Relaxed structures from a DFT study of the etch step (*O)2SiF2 + CF4(g) → (*O)SiF3 + *OCF3 (CF4 breaking the Si-O back bond; once the site has reacted with 1 HF) on α-cristobalite SiO2(101) with 4.9 single silanols per nm²

They can include metastable forms, forms that only their symmetry keeps from distorting, and reference structures, such as a clean host or a free molecule. Many lattices were held, and may come from another functional. Learned potentials proposed many of the starting structures, and made any amorphous part.

A slab (1 C, 6 F, 16 H, 63 O and 32 Si atoms), relaxed in r2SCAN+rVV10 with the first 40 atoms held:
118
Lattice="12.8567 0 0 -2.0524 12.6918 0 0 0 25" pbc="T T F"
H 7.08 2.814 6
H 3.353 5.987 6
H -0.375 9.16 6
H 8.755 12.333 6
H 1.73 0.184 6.474
H 10.859 3.357 6.474
H 7.132 6.53 6.474
H 3.405 9.703 6.474
O 5.86 1.102 7.332
O 2.133 4.275 7.332
O 11.262 7.448 7.332
O 7.535 10.621 7.332
Si 6.589 2.542 7.355
Si 2.862 5.715 7.355
Si -0.866 8.888 7.355
Si 8.264 12.061 7.355
Si 2.254 0.295 7.843
O 9.267 0.518 7.774
Si 11.383 3.467 7.843
O 5.539 3.691 7.774
Si 7.656 6.64 7.843
O 1.812 6.864 7.774
Si 3.929 9.813 7.843
O 10.941 10.037 7.774
O 0 2.816 7.898
O 9.129 5.989 7.898
O 5.402 9.162 7.898
O 1.675 12.335 7.898
Si 5.232 0.017 8.345
O 2.383 1.84 8.29
Si 1.505 3.19 8.345
O 11.512 5.013 8.29
Si 10.634 6.363 8.345
O 7.785 8.186 8.29
Si 6.907 9.536 8.345
O 4.058 11.358 8.29
O 7.806 2.577 8.414
O 4.078 5.75 8.414
O 0.351 8.923 8.414
O 9.481 12.096 8.414
Si 10.779 11.239 8.848
Si 9.107 1.719 8.851
O 10.408 2.673 8.868
Si 5.378 4.893 8.854
O 6.679 5.849 8.864
Si 1.649 8.066 8.856
O 2.953 9.022 8.864
O -0.77 12.19 8.864
O 1.531 3.859 9.808
O 10.621 7.024 9.819
O 6.972 10.141 9.83
O 5.293 0.609 9.854
O 8.912 1.11 10.346
O 5.18 4.309 10.345
O 10.563 10.681 10.343
O 1.437 7.523 10.362
H 5.371 11.924 10.738
O 0.027 2.221 11.186
Si 0.825 3.631 11.235
Si 4.584 0.464 11.298
O 9.074 5.49 11.273
Si 9.935 6.861 11.273
O 5.398 8.589 11.333
Si 6.235 9.974 11.257
O 5.196 11.221 11.378
O 1.775 11.73 11.361
O 3.529 1.673 11.511
O -0.187 4.846 11.546
O 8.974 8.116 11.599
Si 9.405 1.458 11.863
Si 5.64 4.53 11.885
Si 1.896 7.708 11.905
Si 11.043 10.932 11.867
O 9.549 3.047 12.069
O 7.108 3.906 12.133
O 3.367 7.087 12.123
O -0.352 10.277 12.079
O 10.85 0.815 12.172
O 5.744 6.1 12.244
O -1.661 12.506 12.206
O 2 9.267 12.338
Si 12.412 1.188 12.351
O 1.976 3.636 12.373
Si 8.645 4.361 12.358
O 11.115 6.821 12.378
Si 4.911 7.47 12.406
O 7.356 10.011 12.416
Si 1.18 10.656 12.413
O 5.684 0.625 12.467
Si 3.297 2.763 12.698
Si -0.438 5.934 12.726
O 4.575 3.746 12.819
O 0.84 6.922 12.845
Si 8.722 9.208 12.783
O 9.974 10.231 12.846
O 8.33 0.8 12.866
Si 6.906 0.42 13.478
O -0.172 1.897 13.793
O 8.833 4.898 13.869
O 5.211 7.992 13.917
O 1.35 11.381 13.867
H 0.743 1.848 14.114
O 2.927 2.008 14.094
O -0.787 5.173 14.119
H 4.985 8.9 14.142
F 4.86 11.657 14.091
H -0.471 4.268 14.232
H 9.729 5.093 14.175
O 8.607 8.53 14.242
H 3.398 1.198 14.319
H 7.81 8.028 14.44
F 6.628 1.368 14.707
H 1.118 10.876 14.651
F 7.638 11.6 14.946
F 9.703 12.15 15.284
F 10.199 0.963 15.389
C 8.448 12.388 15.637
F 8.304 12.147 16.932

A slab (1 C, 6 F, 16 H, 63 O and 32 Si atoms), relaxed in r2SCAN+rVV10 with the first 40 atoms held:
118
Lattice="12.8567 0 0 -2.0524 12.6918 0 0 0 25" pbc="T T F"
H 7.08 2.814 6
H 3.353 5.987 6
H -0.375 9.16 6
H 8.755 12.333 6
H 1.73 0.184 6.474
H 10.859 3.357 6.474
H 7.132 6.53 6.474
H 3.405 9.703 6.474
O 5.86 1.102 7.332
O 2.133 4.275 7.332
O 11.262 7.448 7.332
O 7.535 10.621 7.332
Si 6.589 2.542 7.355
Si 2.862 5.715 7.355
Si -0.866 8.888 7.355
Si 8.264 12.061 7.355
Si 2.254 0.295 7.843
O 9.267 0.518 7.774
Si 11.383 3.467 7.843
O 5.539 3.691 7.774
Si 7.656 6.64 7.843
O 1.812 6.864 7.774
Si 3.929 9.813 7.843
O 10.941 10.037 7.774
O 0 2.816 7.898
O 9.129 5.989 7.898
O 5.402 9.162 7.898
O 1.675 12.335 7.898
Si 5.232 0.017 8.345
O 2.383 1.84 8.29
Si 1.505 3.19 8.345
O 11.512 5.013 8.29
Si 10.634 6.363 8.345
O 7.785 8.186 8.29
Si 6.907 9.536 8.345
O 4.058 11.358 8.29
O 7.806 2.577 8.414
O 4.078 5.75 8.414
O 0.351 8.923 8.414
O 9.481 12.096 8.414
Si 10.772 11.238 8.844
Si 9.104 1.716 8.854
O 10.413 2.659 8.861
Si 5.374 4.894 8.85
O 6.678 5.845 8.862
Si 1.646 8.06 8.852
O 2.949 9.02 8.867
O -0.772 12.182 8.864
O 1.607 3.925 9.774
O 10.686 7.072 9.793
O 6.955 10.132 9.839
O 5.27 0.542 9.894
O 5.167 4.297 10.336
O 1.429 7.452 10.332
O 10.471 10.693 10.328
O 8.94 1.158 10.391
O 0.36 2.161 11.143
H 5.388 11.944 11.147
Si 1.004 3.639 11.232
O 8.983 5.681 11.164
Si 9.988 6.941 11.238
O 1.58 11.621 11.2
Si 4.499 0.293 11.297
O 5.45 8.483 11.301
Si 6.235 9.898 11.267
O 5.133 11.073 11.476
O 3.573 1.581 11.599
O -0.112 4.741 11.59
O 9.127 8.249 11.59
Si 9.668 1.692 11.746
O 9.786 3.294 11.734
Si 5.733 4.473 11.845
Si 10.999 10.895 11.837
Si 1.893 7.636 11.872
O 11.075 0.964 11.982
O 7.231 3.889 11.956
O -0.476 10.065 11.96
O 3.377 7.047 12.085
Si 8.728 4.453 12.179
O -1.524 12.442 12.159
Si 12.646 1.173 12.289
O 2.181 3.697 12.34
O 5.77 6.03 12.267
O 11.141 6.727 12.348
O 1.928 9.204 12.259
Si 1.029 10.537 12.276
Si 4.925 7.397 12.392
O 7.344 9.967 12.434
O 5.535 0.163 12.559
Si 3.424 2.739 12.732
Si -0.413 5.856 12.73
O 4.779 3.608 12.826
O 0.864 6.846 12.838
Si 8.743 9.249 12.813
O 9.921 10.357 12.902
O 8.725 1.285 13.042
O 0.027 1.845 13.75
O 8.896 4.893 13.721
O 1.103 11.343 13.695
O 5.189 7.937 13.899
F 3.594 10.478 13.905
Si 3.891 12.03 13.865
H 0.932 1.796 14.101
H 9.787 5.005 14.08
O -0.789 5.122 14.131
H 4.781 8.774 14.146
O 3.004 2.089 14.164
O 8.657 8.508 14.24
F 5.413 12.052 14.199
C 9.185 1.393 14.303
H -0.463 4.224 14.269
F 10.101 2.386 14.428
H 7.852 8.025 14.452
H 0.915 10.862 14.505
H 3.596 1.451 14.58
F 9.79 0.278 14.722
F 5.207 0.009 15.095
F 8.183 1.682 15.133

A slab (1 C, 6 F, 16 H, 63 O and 32 Si atoms), relaxed in r2SCAN+rVV10 with the first 40 atoms held:
118
Lattice="12.8567 0 0 -2.0524 12.6918 0 0 0 25" pbc="T T F"
H 7.08 2.814 6
H 3.353 5.987 6
H -0.375 9.16 6
H 8.755 12.333 6
H 1.73 0.184 6.474
H 10.859 3.357 6.474
H 7.132 6.53 6.474
H 3.405 9.703 6.474
O 5.86 1.102 7.332
O 2.133 4.275 7.332
O 11.262 7.448 7.332
O 7.535 10.621 7.332
Si 6.589 2.542 7.355
Si 2.862 5.715 7.355
Si -0.866 8.888 7.355
Si 8.264 12.061 7.355
Si 2.254 0.295 7.843
O 9.267 0.518 7.774
Si 11.383 3.467 7.843
O 5.539 3.691 7.774
Si 7.656 6.64 7.843
O 1.812 6.864 7.774
Si 3.929 9.813 7.843
O 10.941 10.037 7.774
O 0 2.816 7.898
O 9.129 5.989 7.898
O 5.402 9.162 7.898
O 1.675 12.335 7.898
Si 5.232 0.017 8.345
O 2.383 1.84 8.29
Si 1.505 3.19 8.345
O 11.512 5.013 8.29
Si 10.634 6.363 8.345
O 7.785 8.186 8.29
Si 6.907 9.536 8.345
O 4.058 11.358 8.29
O 7.806 2.577 8.414
O 4.078 5.75 8.414
O 0.351 8.923 8.414
O 9.481 12.096 8.414
Si 9.107 1.72 8.85
O 10.408 2.673 8.868
Si 5.379 4.893 8.852
O 6.679 5.849 8.862
Si 1.65 8.065 8.855
O 2.952 9.023 8.864
Si 10.779 11.237 8.851
O -0.772 12.191 8.864
O 5.276 0.62 9.85
O 1.525 3.86 9.809
O 10.644 7.034 9.813
O 6.957 10.148 9.828
O 8.906 1.121 10.348
O 5.2 4.3 10.343
O 10.566 10.667 10.345
O 1.446 7.503 10.355
H 5.369 11.964 10.769
O 0.036 2.237 11.22
Si 0.825 3.651 11.242
O 9.061 5.512 11.233
Si 9.935 6.874 11.25
Si 4.564 0.498 11.295
Si 6.227 10.005 11.265
O 5.426 8.607 11.369
O 5.183 11.246 11.388
O 1.731 11.78 11.373
O 3.524 1.724 11.509
O -0.193 4.867 11.543
O 8.977 8.132 11.565
Si 9.407 1.486 11.857
Si 5.656 4.56 11.879
Si 1.908 7.718 11.895
Si 11.048 10.921 11.87
O 9.565 3.077 12.048
O 3.371 7.093 12.136
O -0.344 10.285 12.093
O 10.849 0.838 12.16
O 7.123 3.941 12.163
O 5.767 6.134 12.197
O -1.675 12.498 12.19
Si 8.665 4.39 12.338
O 2.015 9.284 12.28
O 5.678 0.668 12.449
Si 12.412 1.183 12.361
O 1.975 3.68 12.381
O 11.093 6.832 12.383
Si 4.91 7.488 12.43
O 7.38 10.084 12.397
Si 1.194 10.665 12.416
Si 3.304 2.815 12.699
Si -0.442 5.96 12.716
Si 8.702 9.219 12.743
O 4.585 3.792 12.82
O 0.832 6.951 12.836
O 8.325 0.861 12.872
O 9.983 10.206 12.855
Si 6.887 0.528 13.484
O -0.161 1.837 13.827
O 8.941 4.973 13.828
O 5.049 8.023 13.948
O 1.392 11.323 13.893
H 0.761 1.792 14.127
O 2.936 2.074 14.103
H 9.858 4.935 14.138
O -0.805 5.203 14.114
O 8.354 8.472 14.144
F 4.849 11.809 14.176
H -0.384 4.353 14.291
H 8.786 7.634 14.341
H 5.929 8.267 14.262
H 3.519 1.383 14.433
F 6.587 1.56 14.639
H 1.606 10.732 14.619
F 10.013 2.095 15.034
F 8.429 12.667 14.983
C 10.126 0.987 15.759
F 8.958 0.718 16.322
F 11.041 1.17 16.698

A slab (1 C, 6 F, 16 H, 63 O and 32 Si atoms), relaxed in r2SCAN+rVV10 with the first 40 atoms held:
118
Lattice="12.8567 0 0 -2.0524 12.6918 0 0 0 25" pbc="T T F"
H 7.08 2.814 6
H 3.353 5.987 6
H -0.375 9.16 6
H 8.755 12.333 6
H 1.73 0.184 6.474
H 10.859 3.357 6.474
H 7.132 6.53 6.474
H 3.405 9.703 6.474
O 5.86 1.102 7.332
O 2.133 4.275 7.332
O 11.262 7.448 7.332
O 7.535 10.621 7.332
Si 6.589 2.542 7.355
Si 2.862 5.715 7.355
Si -0.866 8.888 7.355
Si 8.264 12.061 7.355
Si 2.254 0.295 7.843
O 9.267 0.518 7.774
Si 11.383 3.467 7.843
O 5.539 3.691 7.774
Si 7.656 6.64 7.843
O 1.812 6.864 7.774
Si 3.929 9.813 7.843
O 10.941 10.037 7.774
O 0 2.816 7.898
O 9.129 5.989 7.898
O 5.402 9.162 7.898
O 1.675 12.335 7.898
Si 5.232 0.017 8.345
O 2.383 1.84 8.29
Si 1.505 3.19 8.345
O 11.512 5.013 8.29
Si 10.634 6.363 8.345
O 7.785 8.186 8.29
Si 6.907 9.536 8.345
O 4.058 11.358 8.29
O 7.806 2.577 8.414
O 4.078 5.75 8.414
O 0.351 8.923 8.414
O 9.481 12.096 8.414
Si 9.105 1.718 8.85
Si 10.779 11.238 8.848
O 10.408 2.67 8.868
Si 5.378 4.893 8.852
O 6.679 5.85 8.863
Si 1.649 8.066 8.855
O 2.953 9.022 8.864
O -0.771 12.19 8.864
O 1.535 3.858 9.81
O 10.622 7.029 9.817
O 6.979 10.142 9.829
O 5.285 0.613 9.853
O 8.895 1.105 10.341
O 5.191 4.31 10.344
O 10.564 10.67 10.339
O 1.444 7.512 10.358
H 5.41 11.955 10.745
O 0.049 2.221 11.203
Si 0.838 3.634 11.242
Si 4.595 0.472 11.308
O 9.087 5.495 11.279
Si 9.945 6.868 11.275
O 5.402 8.616 11.348
Si 6.251 9.993 11.262
O 5.224 11.25 11.38
O 1.785 11.741 11.381
O 3.55 1.687 11.537
O -0.179 4.845 11.554
O 8.979 8.116 11.61
Si 9.416 1.456 11.847
Si 5.663 4.546 11.878
Si 1.913 7.704 11.898
Si 11.061 10.92 11.858
O 9.57 3.045 12.042
O 10.862 0.801 12.113
O 7.126 3.914 12.132
O 3.385 7.084 12.115
O -0.335 10.262 12.059
O 5.774 6.119 12.223
O -1.642 12.495 12.187
Si 12.417 1.167 12.338
O 2.021 9.265 12.316
O 1.987 3.645 12.381
Si 8.667 4.355 12.354
O 11.131 6.832 12.374
Si 4.926 7.478 12.404
O 7.377 10.032 12.415
Si 1.192 10.648 12.414
O 5.712 0.626 12.463
Si 3.32 2.792 12.712
Si -0.427 5.942 12.727
O 4.595 3.779 12.821
O 0.86 6.92 12.843
Si 8.735 9.218 12.787
O 10 10.225 12.847
O 8.357 0.819 12.881
Si 6.93 0.426 13.479
O -0.208 1.834 13.808
O 8.87 4.869 13.872
O 5.222 7.984 13.922
O 1.35 11.338 13.882
O 2.965 2.069 14.128
O -0.786 5.19 14.124
F 4.906 11.667 14.1
H 0.693 1.768 14.159
H 9.772 5.028 14.182
H 4.993 8.888 14.159
H -0.428 4.306 14.268
O 8.612 8.557 14.254
H 7.816 8.051 14.449
H 3.567 1.397 14.463
F 6.626 1.373 14.705
H 1.085 10.828 14.652
F 8.406 12.087 14.775
F 10.457 11.888 15.445
C 9.208 12.127 15.828
F 11.195 0.634 16.388
F 8.834 11.21 16.705

A slab (1 C, 6 F, 16 H, 63 O and 32 Si atoms), relaxed in r2SCAN+rVV10 with the first 40 atoms held:
118
Lattice="12.8567 0 0 -2.0524 12.6918 0 0 0 25" pbc="T T F"
H 7.08 2.814 6
H 3.353 5.987 6
H -0.375 9.16 6
H 8.755 12.333 6
H 1.73 0.184 6.474
H 10.859 3.357 6.474
H 7.132 6.53 6.474
H 3.405 9.703 6.474
O 5.86 1.102 7.332
O 2.133 4.275 7.332
O 11.262 7.448 7.332
O 7.535 10.621 7.332
Si 6.589 2.542 7.355
Si 2.862 5.715 7.355
Si -0.866 8.888 7.355
Si 8.264 12.061 7.355
Si 2.254 0.295 7.843
O 9.267 0.518 7.774
Si 11.383 3.467 7.843
O 5.539 3.691 7.774
Si 7.656 6.64 7.843
O 1.812 6.864 7.774
Si 3.929 9.813 7.843
O 10.941 10.037 7.774
O 0 2.816 7.898
O 9.129 5.989 7.898
O 5.402 9.162 7.898
O 1.675 12.335 7.898
Si 5.232 0.017 8.345
O 2.383 1.84 8.29
Si 1.505 3.19 8.345
O 11.512 5.013 8.29
Si 10.634 6.363 8.345
O 7.785 8.186 8.29
Si 6.907 9.536 8.345
O 4.058 11.358 8.29
O 7.806 2.577 8.414
O 4.078 5.75 8.414
O 0.351 8.923 8.414
O 9.481 12.096 8.414
Si 9.107 1.72 8.849
O 10.408 2.673 8.867
Si 5.379 4.893 8.852
O 6.679 5.85 8.862
Si 1.65 8.065 8.855
O 2.952 9.023 8.864
Si 10.779 11.237 8.852
O -0.772 12.191 8.864
O 1.523 3.854 9.812
O 10.649 7.034 9.812
O 6.951 10.152 9.828
O 5.275 0.621 9.85
O 8.906 1.122 10.347
O 5.202 4.294 10.34
O 10.567 10.674 10.348
O 1.452 7.495 10.352
H 5.333 11.938 10.775
O 0.028 2.232 11.223
Si 0.823 3.643 11.245
O 9.067 5.503 11.225
Si 9.938 6.868 11.246
Si 4.557 0.489 11.294
Si 6.225 9.993 11.265
O 5.431 8.588 11.354
O 5.177 11.227 11.409
O 1.74 11.763 11.358
O 3.512 1.708 11.518
O -0.192 4.862 11.546
O 8.976 8.123 11.558
Si 9.406 1.481 11.856
Si 5.658 4.548 11.877
Si 1.913 7.711 11.892
Si 11.047 10.924 11.876
O 9.57 3.071 12.056
O 3.375 7.086 12.141
O -0.342 10.296 12.097
O 10.841 0.824 12.166
O 7.128 3.932 12.159
O 5.769 6.12 12.199
O -1.681 12.499 12.209
Si 8.668 4.387 12.333
O 2.026 9.279 12.264
O 5.671 0.666 12.448
Si 12.402 1.182 12.369
O 1.973 3.668 12.384
O 11.093 6.828 12.382
Si 4.917 7.478 12.425
O 7.377 10.068 12.397
Si 1.199 10.655 12.414
Si 3.302 2.803 12.707
Si -0.44 5.959 12.716
Si 8.704 9.206 12.739
O 4.588 3.777 12.815
O 0.834 6.949 12.832
O 8.322 0.858 12.87
O 9.981 10.197 12.852
Si 6.881 0.558 13.484
O -0.192 1.853 13.83
O 8.943 4.978 13.822
O 5.072 8.026 13.937
O 1.368 11.275 13.908
O 2.94 2.08 14.119
H 9.865 4.964 14.12
O -0.808 5.206 14.115
O 8.358 8.453 14.138
H 0.719 1.795 14.156
H 5.962 8.236 14.246
F 4.812 11.859 14.219
H -0.388 4.356 14.294
H 8.788 7.613 14.329
H 3.529 1.41 14.482
H 2.005 10.856 14.493
F 6.596 1.628 14.611
F 4.564 0.123 16.064
F 6.455 0.112 17.125
C 5.206 0.532 17.167
F 5.168 1.849 17.224
F 4.598 0.019 18.225

A slab (1 C, 6 F, 16 H, 63 O and 32 Si atoms), relaxed in r2SCAN+rVV10 with the first 40 atoms held:
118
Lattice="12.8567 0 0 -2.0524 12.6918 0 0 0 25" pbc="T T F"
H 7.08 2.814 6
H 3.353 5.987 6
H -0.375 9.16 6
H 8.755 12.333 6
H 1.73 0.184 6.474
H 10.859 3.357 6.474
H 7.132 6.53 6.474
H 3.405 9.703 6.474
O 5.86 1.102 7.332
O 2.133 4.275 7.332
O 11.262 7.448 7.332
O 7.535 10.621 7.332
Si 6.589 2.542 7.355
Si 2.862 5.715 7.355
Si -0.866 8.888 7.355
Si 8.264 12.061 7.355
Si 2.254 0.295 7.843
O 9.267 0.518 7.774
Si 11.383 3.467 7.843
O 5.539 3.691 7.774
Si 7.656 6.64 7.843
O 1.812 6.864 7.774
Si 3.929 9.813 7.843
O 10.941 10.037 7.774
O 0 2.816 7.898
O 9.129 5.989 7.898
O 5.402 9.162 7.898
O 1.675 12.335 7.898
Si 5.232 0.017 8.345
O 2.383 1.84 8.29
Si 1.505 3.19 8.345
O 11.512 5.013 8.29
Si 10.634 6.363 8.345
O 7.785 8.186 8.29
Si 6.907 9.536 8.345
O 4.058 11.358 8.29
O 7.806 2.577 8.414
O 4.078 5.75 8.414
O 0.351 8.923 8.414
O 9.481 12.096 8.414
Si 10.779 11.239 8.848
Si 9.106 1.719 8.851
O 10.408 2.671 8.868
Si 5.378 4.893 8.852
O 6.679 5.849 8.864
Si 1.649 8.066 8.855
O 2.953 9.022 8.864
O -0.77 12.19 8.864
O 1.533 3.859 9.809
O 10.623 7.028 9.817
O 6.976 10.141 9.829
O 5.287 0.611 9.854
O 8.904 1.108 10.345
O 5.186 4.309 10.344
O 10.563 10.675 10.34
O 1.442 7.513 10.358
H 5.402 11.946 10.739
O 0.041 2.22 11.195
Si 0.832 3.633 11.239
Si 4.591 0.469 11.306
O 9.079 5.495 11.27
Si 9.94 6.867 11.272
O 5.393 8.61 11.342
Si 6.243 9.987 11.259
O 5.218 11.246 11.379
O 1.78 11.738 11.377
O 3.544 1.684 11.53
O -0.185 4.844 11.551
O 8.976 8.117 11.603
Si 9.413 1.463 11.855
Si 5.655 4.543 11.88
Si 1.906 7.704 11.899
Si 11.054 10.924 11.861
O 9.564 3.052 12.05
O 10.857 0.81 12.145
O 7.119 3.913 12.132
O 3.376 7.083 12.119
O -0.343 10.267 12.066
O 5.764 6.116 12.227
O -1.652 12.499 12.196
Si 12.417 1.176 12.345
O 2.012 9.264 12.32
O 1.982 3.643 12.377
Si 8.658 4.362 12.352
O 11.121 6.826 12.376
Si 4.918 7.477 12.404
O 7.367 10.02 12.415
Si 1.187 10.649 12.415
O 5.702 0.624 12.467
Si 3.312 2.785 12.708
Si -0.433 5.938 12.726
O 4.587 3.771 12.821
O 0.85 6.921 12.842
Si 8.729 9.213 12.784
O 9.989 10.225 12.845
O 8.345 0.826 12.879
Si 6.922 0.426 13.48
O -0.19 1.863 13.802
O 8.855 4.889 13.865
O 5.217 7.987 13.919
O 1.349 11.345 13.881
H 0.714 1.8 14.144
O 2.95 2.055 14.118
O -0.787 5.184 14.122
F 4.901 11.664 14.095
H 9.753 5.073 14.171
O 8.61 8.543 14.248
H 4.99 8.893 14.153
H -0.451 4.289 14.253
H 3.52 1.342 14.425
H 7.812 8.04 14.443
F 6.621 1.368 14.709
H 1.084 10.837 14.651
F 8.032 11.755 14.754
F 10.096 11.951 15.383
C 8.831 12.125 15.744
F 10.674 0.711 16.023
F 8.576 11.391 16.816

A slab (2 F, 16 H, 63 O and 32 Si atoms), relaxed in r2SCAN+rVV10 with the first 40 atoms held:
113
Lattice="12.8567 0 0 -2.0524 12.6918 0 0 0 25" pbc="T T F"
H 7.08 2.814 6
H 3.353 5.987 6
H -0.375 9.16 6
H 8.755 12.333 6
H 1.73 0.184 6.474
H 10.859 3.357 6.474
H 7.132 6.53 6.474
H 3.405 9.703 6.474
O 5.86 1.102 7.332
O 2.133 4.275 7.332
O 11.262 7.448 7.332
O 7.535 10.621 7.332
Si 6.589 2.542 7.355
Si 2.862 5.715 7.355
Si -0.866 8.888 7.355
Si 8.264 12.061 7.355
Si 2.254 0.295 7.843
O 9.267 0.518 7.774
Si 11.383 3.467 7.843
O 5.539 3.691 7.774
Si 7.656 6.64 7.843
O 1.812 6.864 7.774
Si 3.929 9.813 7.843
O 10.941 10.037 7.774
O 0 2.816 7.898
O 9.129 5.989 7.898
O 5.402 9.162 7.898
O 1.675 12.335 7.898
Si 5.232 0.017 8.345
O 2.383 1.84 8.29
Si 1.505 3.19 8.345
O 11.512 5.013 8.29
Si 10.634 6.363 8.345
O 7.785 8.186 8.29
Si 6.907 9.536 8.345
O 4.058 11.358 8.29
O 7.806 2.577 8.414
O 4.078 5.75 8.414
O 0.351 8.923 8.414
O 9.481 12.096 8.414
Si 9.106 1.72 8.851
O 10.408 2.672 8.868
Si 5.379 4.893 8.851
O 6.679 5.85 8.862
Si 1.65 8.065 8.855
O 2.952 9.023 8.864
Si 10.779 11.237 8.852
O -0.772 12.191 8.864
O 5.272 0.62 9.85
O 1.521 3.854 9.812
O 10.651 7.038 9.81
O 6.957 10.148 9.828
O 5.204 4.296 10.34
O 10.566 10.673 10.348
O 8.903 1.125 10.351
O 1.449 7.501 10.354
H 5.382 11.976 10.759
O 0.021 2.238 11.226
Si 0.818 3.648 11.244
O 9.061 5.514 11.219
Si 9.934 6.877 11.242
Si 4.56 0.505 11.297
Si 6.225 10.012 11.265
O 5.408 8.622 11.367
O 5.196 11.265 11.387
O 1.724 11.789 11.378
O 3.525 1.735 11.51
O -0.195 4.87 11.542
O 8.974 8.133 11.549
Si 9.398 1.492 11.862
Si 5.656 4.569 11.874
Si 1.905 7.722 11.895
Si 11.042 10.925 11.877
O 9.564 3.084 12.05
O 3.367 7.098 12.147
O -0.349 10.294 12.101
O 10.834 0.835 12.175
O 7.123 3.953 12.168
O 5.767 6.146 12.176
O -1.69 12.502 12.205
Si 8.666 4.401 12.332
O 2.01 9.29 12.271
Si 12.397 1.187 12.371
O 1.966 3.677 12.385
O 11.087 6.835 12.38
Si 4.908 7.496 12.427
O 7.376 10.076 12.399
Si 1.191 10.67 12.42
O 5.674 0.675 12.45
Si 3.305 2.825 12.701
Si -0.446 5.965 12.713
Si 8.7 9.209 12.737
O 4.581 3.809 12.816
O 0.826 6.957 12.834
O 8.313 0.885 12.883
O 9.977 10.2 12.855
Si 6.88 0.523 13.487
O -0.189 1.854 13.833
O 8.948 4.997 13.817
O 5.064 8.021 13.947
O 1.396 11.317 13.899
O 2.952 2.093 14.112
H 9.871 4.978 14.114
O -0.813 5.209 14.11
O 8.358 8.445 14.13
H 0.723 1.795 14.155
F 4.847 11.795 14.158
H -0.394 4.358 14.288
H 8.766 7.588 14.3
H 5.948 8.254 14.255
H 3.576 1.457 14.477
H 1.616 10.722 14.62
F 6.566 1.533 14.66

A slab (1 C, 6 F, 16 H, 63 O and 32 Si atoms), relaxed in r2SCAN+rVV10 with the first 40 atoms held:
118
Lattice="12.8567 0 0 -2.0524 12.6918 0 0 0 25" pbc="T T F"
H 7.08 2.814 6
H 3.353 5.987 6
H -0.375 9.16 6
H 8.755 12.333 6
H 1.73 0.184 6.474
H 10.859 3.357 6.474
H 7.132 6.53 6.474
H 3.405 9.703 6.474
O 5.86 1.102 7.332
O 2.133 4.275 7.332
O 11.262 7.448 7.332
O 7.535 10.621 7.332
Si 6.589 2.542 7.355
Si 2.862 5.715 7.355
Si -0.866 8.888 7.355
Si 8.264 12.061 7.355
Si 2.254 0.295 7.843
O 9.267 0.518 7.774
Si 11.383 3.467 7.843
O 5.539 3.691 7.774
Si 7.656 6.64 7.843
O 1.812 6.864 7.774
Si 3.929 9.813 7.843
O 10.941 10.037 7.774
O 0 2.816 7.898
O 9.129 5.989 7.898
O 5.402 9.162 7.898
O 1.675 12.335 7.898
Si 5.232 0.017 8.345
O 2.383 1.84 8.29
Si 1.505 3.19 8.345
O 11.512 5.013 8.29
Si 10.634 6.363 8.345
O 7.785 8.186 8.29
Si 6.907 9.536 8.345
O 4.058 11.358 8.29
O 7.806 2.577 8.414
O 4.078 5.75 8.414
O 0.351 8.923 8.414
O 9.481 12.096 8.414
Si 9.102 1.718 8.848
Si 10.776 11.237 8.848
O 10.409 2.669 8.872
Si 5.377 4.891 8.858
O 6.682 5.843 8.865
Si 1.65 8.061 8.851
O 2.95 9.023 8.867
O -0.773 12.19 8.866
O 1.556 3.971 9.746
O 10.675 7.02 9.815
O 6.944 10.153 9.83
O 5.243 0.599 9.876
O 1.449 7.458 10.335
O 10.539 10.662 10.335
O 8.903 1.151 10.367
O 5.203 4.291 10.353
O 0.587 2.094 11.18
Si 1.018 3.651 11.217
O 9.265 5.309 11.195
Si 4.519 0.398 11.308
Si 10.023 6.741 11.259
O 5.562 8.416 11.267
Si 6.268 9.872 11.276
O 1.694 11.671 11.298
O 3.519 1.635 11.614
O -0.172 4.665 11.619
O 8.986 7.915 11.628
O 5.122 10.968 11.586
O 11.214 0.936 11.656
H 5.415 11.881 11.671
Si 9.694 1.401 11.751
Si 11.094 10.788 11.847
Si 5.746 4.464 11.874
Si 1.966 7.613 11.863
O 7.231 3.856 12.049
O 3.443 7 12.042
O -0.317 10.079 11.956
Si -0.152 1.112 12.234
O 9.637 2.92 12.25
O 2.231 3.882 12.253
Si 8.756 4.275 12.339
O 5.829 6.014 12.289
O 2.066 9.175 12.273
Si 1.189 10.525 12.328
O -1.533 12.339 12.264
O 11.198 6.732 12.371
Si 4.975 7.388 12.38
O 7.462 9.944 12.37
O 5.606 0.438 12.535
Si 3.365 2.833 12.713
Si -0.367 5.833 12.739
O 0.93 6.798 12.809
Si 8.759 9.062 12.756
O 10.063 10.023 12.824
O 8.989 0.372 12.854
O 4.775 3.607 12.855
O -0.112 1.828 13.695
O 8.94 4.965 13.801
O 1.315 11.217 13.797
O 5.056 8.021 13.864
F 8.7 12.187 13.932
C 9.55 0.087 14.05
Si 5.871 0.241 14.094
H 0.78 1.876 14.082
O 2.765 2.268 14.115
H 9.833 4.922 14.173
O -0.732 5.129 14.162
H 5.923 8.264 14.211
O 8.419 8.372 14.186
H -0.416 4.226 14.29
H 8.713 7.464 14.323
F 6.992 1.237 14.543
F 4.175 11.461 14.472
H 3.29 1.634 14.619
H 1.421 10.64 14.557
F 6.722 11.94 14.728
F 9.735 1.194 14.787
F 4.651 0.641 15.025
